Relaxed structures: P63/mmc Ti(0001) on P-31c Ti6O(10-11)

7 cells of Ti(0001) on 1 of Ti6O(10-11), with [1-100] along [1-210]; the film is strained by +1.6% and +0.4% in the plane and −0.6% along its normal. The learned potential PET-MAD placed the film on the substrate, for up to three pairs of terminations. DFT then relaxed up to 6 Å on each side of the interface, with the rest of the substrate held and the rest of the film rigid, and the same atoms of each slab alone.

The interface (6 O and 71 Ti atoms), relaxed in r2SCAN+rVV10:
77
Lattice="5.0972 0 0 -2.5486 10.4185 0 0 0 35.84" pbc="T T F"
Ti -0.972 6.53 6.973
Ti -1.699 9.217 7.366
Ti 1.643 1.589 7.619
O -0.002 8.137 7.622
Ti 0.973 4.468 7.948
O 2.577 3.229 8.243
Ti 1.705 7.159 8.234
Ti 0.745 9.895 8.474
Ti 4.259 2.204 8.827
Ti 3.436 4.951 9.07
Ti -0.812 7.639 9.533
Ti 0.819 0.11 9.807
Ti 1.714 2.796 10.139
Ti 0.918 5.646 10.486
Ti 1.714 8.348 10.83
Ti 3.419 0.762 11.117
Ti 4.255 3.44 11.486
O 2.545 10.066 11.648
Ti 3.424 6.27 11.799
Ti -0.868 8.944 12.161
O 0 5.164 12.298
Ti 0.846 1.379 12.423
Ti 1.681 4.041 12.816
Ti 0.84 6.899 13.071
Ti 1.696 9.566 13.463
Ti 3.375 2.03 13.786
Ti -0.814 4.665 14.172
Ti -1.698 7.55 14.459
Ti -0.845 10.193 14.879
Ti 0.881 2.631 15.075
Ti 1.712 5.3 15.467
O 2.548 1.532 15.636
Ti 0.882 8.147 15.713
Ti 4.23 0.436 16.11
O 2.549 7.034 16.266
Ti 3.39 3.228 16.488
Ti -0.921 5.903 16.883
Ti -1.786 8.77 17.169
Ti 1.568 1.097 17.43
Ti 0.807 3.887 17.701
Ti 1.605 6.591 18.052
Ti 0.748 9.441 18.21
Ti 3.312 4.387 19.209
Ti 4.197 1.503 19.268
Ti -0.905 7.204 19.626
Ti -1.431 10.004 19.781
Ti 1.604 2.303 19.992
Ti 0.705 5.077 20.148
Ti 1.668 8.138 20.288
Ti 0.675 10.26 21.818
Ti 3.308 5.594 21.948
Ti 3.52 2.654 21.952
Ti 0.68 0.9 22.171
Ti -1.555 8.484 22.209
Ti 0.764 6.857 22.319
Ti 0.843 4.038 22.357
Ti 4.191 1.033 24.419
Ti 1.642 2.521 24.419
Ti -0.907 4.01 24.419
Ti 1.642 5.498 24.419
Ti -0.907 6.986 24.419
Ti 1.642 8.475 24.419
Ti -0.907 9.963 24.419
Ti 0.821 1.029 26.762
Ti 3.369 2.517 26.762
Ti 0.821 4.006 26.762
Ti 3.369 5.494 26.762
Ti 0.821 6.982 26.762
Ti -1.728 8.471 26.762
Ti 0.821 9.959 26.762
Ti 4.204 1.028 28.919
Ti 1.655 2.516 28.919
Ti -0.894 4.005 28.919
Ti 1.655 5.493 28.919
Ti -0.894 6.981 28.919
Ti 1.655 8.47 28.919
Ti -0.894 9.958 28.919

The slab of P-31c Ti6O(10-11) alone (6 O and 36 Ti atoms), relaxed in r2SCAN+rVV10:
42
Lattice="5.0972 0 0 -2.5486 10.4185 0 0 0 25.6" pbc="T T F"
Ti -0.972 6.53 7.168
Ti -1.699 9.217 7.56
Ti 1.643 1.589 7.813
O -0.002 8.137 7.816
Ti 0.973 4.468 8.143
O 2.577 3.229 8.437
Ti 1.705 7.159 8.428
Ti 0.745 9.895 8.669
Ti 4.259 2.204 9.021
Ti 3.436 4.951 9.265
Ti -0.812 7.639 9.727
Ti 0.819 0.11 10.001
Ti 1.714 2.796 10.334
Ti 0.918 5.646 10.681
Ti 1.714 8.348 11.025
Ti 3.419 0.762 11.311
Ti 4.255 3.44 11.68
O 2.545 10.066 11.842
Ti 3.424 6.27 11.994
Ti -0.868 8.944 12.356
O 0 5.164 12.492
Ti 0.846 1.379 12.617
Ti 1.681 4.041 13.011
Ti 0.84 6.894 13.28
Ti 1.709 9.548 13.652
Ti 3.4 2.03 13.982
Ti -0.805 4.634 14.36
Ti -1.664 7.549 14.661
Ti -0.812 10.205 15.018
Ti 0.918 2.646 15.353
Ti 1.772 5.323 15.662
O 2.606 1.508 15.84
Ti 0.923 8.191 15.967
Ti 4.311 0.442 16.283
O 2.603 7.023 16.48
Ti 3.365 3.244 16.682
Ti -0.781 5.886 16.955
Ti -1.684 8.727 17.315
Ti 1.633 0.927 17.555
Ti 0.879 3.893 17.812
Ti 1.599 6.634 18.184
Ti 1.018 9.512 18.427

The strained slab of P63/mmc Ti(0001) alone (35 Ti atoms), relaxed in r2SCAN+rVV10:
35
Lattice="5.0972 0 0 -2.5486 10.4185 0 0 0 22.4" pbc="T T F"
Ti 4.17 1.069 6.735
Ti 1.619 2.556 6.732
Ti -0.931 4.047 6.731
Ti 1.623 5.532 6.733
Ti -0.931 7.02 6.736
Ti 1.622 8.511 6.731
Ti -0.931 9.999 6.734
Ti 0.796 1.073 8.867
Ti 3.342 2.562 8.864
Ti 0.792 4.048 8.863
Ti 3.343 5.536 8.868
Ti 0.796 7.026 8.863
Ti -1.755 8.514 8.865
Ti 0.795 10.001 8.864
Ti 4.163 1.069 11.203
Ti 1.614 2.558 11.203
Ti -0.935 4.046 11.203
Ti 1.614 5.534 11.203
Ti -0.935 7.023 11.203
Ti 1.614 8.511 11.203
Ti -0.935 9.999 11.203
Ti 0.793 1.065 13.546
Ti 3.341 2.554 13.546
Ti 0.793 4.042 13.546
Ti 3.341 5.53 13.546
Ti 0.793 7.019 13.546
Ti -1.756 8.507 13.546
Ti 0.793 9.995 13.546
Ti 4.176 1.064 15.704
Ti 1.627 2.553 15.704
Ti -0.922 4.041 15.704
Ti 1.627 5.529 15.704
Ti -0.922 7.018 15.704
Ti 1.627 8.506 15.704
Ti -0.922 9.994 15.704

The interface (6 O and 71 Ti atoms), relaxed in r2SCAN+rVV10:
77
Lattice="5.0972 0 0 -2.5486 10.4185 0 0 0 35.84" pbc="T T F"
Ti 1.638 2.838 6.986
Ti 0.984 5.51 7.272
Ti 1.614 8.33 7.622
Ti 3.476 0.774 7.97
Ti -0.837 3.462 8.186
O 2.553 9.974 8.244
Ti 3.379 6.275 8.497
Ti -0.86 8.97 8.833
O -0.003 5.161 8.99
Ti 0.848 1.297 9.059
Ti 1.663 4.01 9.517
Ti 0.825 6.857 9.789
Ti 1.701 9.543 10.145
Ti 3.445 1.995 10.471
Ti -0.845 4.681 10.812
Ti -1.704 7.532 11.128
Ti -0.845 10.213 11.477
Ti 0.873 2.619 11.815
Ti 1.703 5.299 12.174
O 2.549 1.514 12.299
Ti 0.868 8.152 12.436
Ti 4.229 0.396 12.829
O 2.543 7.04 12.964
Ti 3.398 3.248 13.076
Ti -0.866 5.923 13.447
Ti -1.719 8.775 13.754
Ti 1.72 1.003 14.152
Ti 0.852 3.905 14.45
Ti 1.729 6.534 14.819
Ti 0.859 9.405 15.118
Ti 4.284 1.659 15.458
Ti 3.449 4.523 15.732
Ti -0.79 7.204 16.132
O 0.021 3.396 16.269
Ti -1.676 10.009 16.475
Ti 1.656 2.255 16.853
O -0.024 8.909 16.995
Ti 0.85 5.11 17.152
Ti 1.682 7.834 17.424
Ti 3.407 0.23 17.685
Ti 4.158 2.939 18.043
Ti 3.401 5.819 18.278
Ti -0.703 8.416 19.009
Ti 0.745 0.856 19.169
Ti 1.779 3.588 19.583
Ti 1.168 6.355 19.767
Ti 1.815 9.018 19.999
Ti 3.249 1.335 20.143
Ti -0.744 4.396 20.302
Ti 3.381 6.61 21.749
Ti 0.94 1.912 21.93
Ti -1.335 9.426 21.89
Ti 1.188 4.809 22.188
Ti 0.869 7.639 22.177
Ti 3.624 0.355 22.349
Ti 3.5 3.15 22.307
Ti 1.84 0.324 24.402
Ti 4.389 1.812 24.402
Ti 1.84 3.301 24.402
Ti -0.708 4.789 24.402
Ti 1.84 6.278 24.402
Ti -0.708 7.766 24.402
Ti 1.84 9.254 24.402
Ti 3.568 0.32 26.745
Ti 1.019 1.808 26.745
Ti 3.568 3.297 26.745
Ti 1.019 4.785 26.745
Ti -1.529 6.274 26.745
Ti 1.019 7.762 26.745
Ti -1.529 9.25 26.745
Ti 1.854 0.319 28.903
Ti 4.402 1.807 28.903
Ti 1.853 3.296 28.903
Ti -0.695 4.784 28.903
Ti 1.853 6.273 28.903
Ti -0.695 7.761 28.903
Ti 1.853 9.249 28.903

The slab of P-31c Ti6O(10-11) alone (6 O and 36 Ti atoms), relaxed in r2SCAN+rVV10:
42
Lattice="5.0972 0 0 -2.5486 10.4185 0 0 0 25.6" pbc="T T F"
Ti 1.638 2.838 7.157
Ti 0.984 5.51 7.443
Ti 1.614 8.33 7.793
Ti 3.476 0.774 8.141
Ti -0.837 3.462 8.357
O 2.553 9.974 8.415
Ti 3.379 6.275 8.668
Ti -0.86 8.97 9.004
Ti 0.848 1.297 9.23
O -0.003 5.161 9.161
Ti 1.663 4.01 9.688
Ti 0.825 6.857 9.96
Ti 1.701 9.543 10.316
Ti 3.445 1.995 10.642
Ti -0.845 4.681 10.983
Ti -1.704 7.532 11.299
Ti -0.845 10.213 11.648
Ti 0.873 2.619 11.986
Ti 1.703 5.299 12.345
O 2.549 1.514 12.47
Ti 0.868 8.152 12.607
Ti 4.229 0.396 13
O 2.548 7.037 13.135
Ti 3.388 3.237 13.262
Ti -0.874 5.902 13.618
Ti -1.681 8.748 13.93
Ti 1.713 0.981 14.312
Ti 0.869 3.885 14.626
Ti 1.648 6.549 14.955
Ti 0.946 9.411 15.346
Ti 4.279 1.705 15.667
Ti 3.463 4.596 15.963
Ti -0.807 7.291 16.358
O 0.05 3.395 16.462
Ti -1.677 10.033 16.663
Ti 1.752 2.258 16.938
O 0.025 9.012 17.228
Ti 0.846 5.11 17.282
Ti 1.626 7.711 17.498
Ti 3.492 0.246 17.816
Ti 4.134 3.08 18.178
Ti 3.522 5.829 18.423

The interface (6 O and 71 Ti atoms), relaxed in r2SCAN+rVV10:
77
Lattice="5.0972 0 0 -2.5486 10.4185 0 0 0 35.84" pbc="T T F"
Ti -0.972 7.61 6.993
Ti 0.961 0.023 7.237
Ti 1.658 2.764 7.587
Ti 0.997 5.667 7.851
Ti 1.696 8.351 8.137
Ti 3.356 0.746 8.477
Ti -0.816 3.445 8.742
O 2.531 10.061 8.948
Ti 3.39 6.263 9.153
Ti -0.897 8.939 9.479
O -0.007 5.167 9.569
Ti 0.798 1.347 9.759
Ti 1.655 4.034 10.072
Ti 0.835 6.881 10.398
Ti 1.696 9.565 10.771
Ti 3.37 2.014 11.066
Ti -0.84 4.67 11.417
Ti -1.7 7.524 11.781
Ti -0.848 10.213 12.141
Ti 0.868 2.636 12.409
Ti 1.703 5.299 12.802
O 2.549 1.514 12.927
Ti 0.863 8.147 13.057
Ti 4.231 0.404 13.412
O 2.549 7.029 13.594
Ti 3.379 3.25 13.721
Ti -0.868 5.903 14.124
Ti -1.744 8.775 14.403
Ti 1.698 1.006 14.77
Ti 0.852 3.877 15.076
Ti 1.722 6.521 15.412
Ti 0.835 9.429 15.686
Ti 4.315 1.679 16.103
Ti 3.446 4.496 16.475
Ti -0.829 7.148 16.831
O 0 3.382 16.966
Ti -1.675 10.03 17.115
Ti 1.709 2.302 17.389
O 0.014 8.918 17.512
Ti 0.899 5.119 17.659
Ti 1.7 7.828 17.977
Ti 3.417 0.26 18.257
Ti -0.67 2.889 18.969
Ti 3.307 5.76 19.155
Ti -0.657 8.505 19.473
Ti 1.21 0.85 19.748
Ti 1.85 3.503 19.97
Ti 0.729 6.246 20.098
Ti 1.91 9.25 20.281
Ti 3.469 1.069 21.699
Ti 3.83 3.891 21.857
Ti -1.556 6.81 21.896
Ti -1.255 9.695 22.145
Ti 0.954 2.104 22.158
Ti 1.138 5.241 22.31
Ti 1.022 8.029 22.286
Ti 1.926 0.741 24.367
Ti 4.475 2.229 24.367
Ti 1.926 3.718 24.367
Ti -0.622 5.206 24.367
Ti 1.926 6.694 24.367
Ti -0.622 8.183 24.367
Ti 1.926 9.671 24.367
Ti 3.654 0.737 26.709
Ti 1.105 2.225 26.709
Ti 3.654 3.714 26.709
Ti 1.105 5.202 26.709
Ti -1.443 6.691 26.709
Ti 1.105 8.179 26.709
Ti -1.443 9.667 26.709
Ti 1.939 0.736 28.867
Ti 4.488 2.224 28.867
Ti 1.939 3.713 28.867
Ti -0.609 5.201 28.867
Ti 1.939 6.689 28.867
Ti -0.609 8.178 28.867
Ti 1.939 9.666 28.867

The slab of P-31c Ti6O(10-11) alone (6 O and 36 Ti atoms), relaxed in r2SCAN+rVV10:
42
Lattice="5.0972 0 0 -2.5486 10.4185 0 0 0 25.6" pbc="T T F"
Ti -0.972 7.61 7.169
Ti 0.961 0.023 7.413
Ti 1.658 2.764 7.763
Ti 0.997 5.667 8.027
Ti 1.696 8.351 8.313
Ti 3.356 0.746 8.653
Ti -0.816 3.445 8.918
O 2.531 10.061 9.125
Ti 3.39 6.263 9.329
O -0.007 5.167 9.745
Ti -0.897 8.939 9.655
Ti 0.798 1.347 9.936
Ti 1.655 4.034 10.248
Ti 0.835 6.881 10.574
Ti 1.696 9.565 10.948
Ti 3.37 2.014 11.242
Ti -0.84 4.67 11.593
Ti -1.7 7.524 11.957
Ti -0.848 10.213 12.317
Ti 0.868 2.636 12.585
Ti 1.703 5.299 12.978
O 2.549 1.514 13.104
Ti 0.865 8.139 13.234
Ti 4.217 0.388 13.605
O 2.553 7.025 13.77
Ti 3.403 3.225 13.895
Ti -0.874 5.875 14.308
Ti -1.696 8.748 14.576
Ti 1.614 1.044 14.915
Ti 0.92 3.88 15.308
Ti 1.739 6.579 15.625
Ti 0.845 9.467 15.905
Ti 4.256 1.757 16.314
Ti 3.398 4.525 16.678
Ti -0.694 7.216 16.916
O 0.004 3.461 17.197
Ti -1.689 9.932 17.222
Ti 1.592 2.151 17.487
Ti 0.92 5.11 17.798
O 0.033 8.956 17.839
Ti 1.709 7.887 18.038
Ti 3.566 0.218 18.39
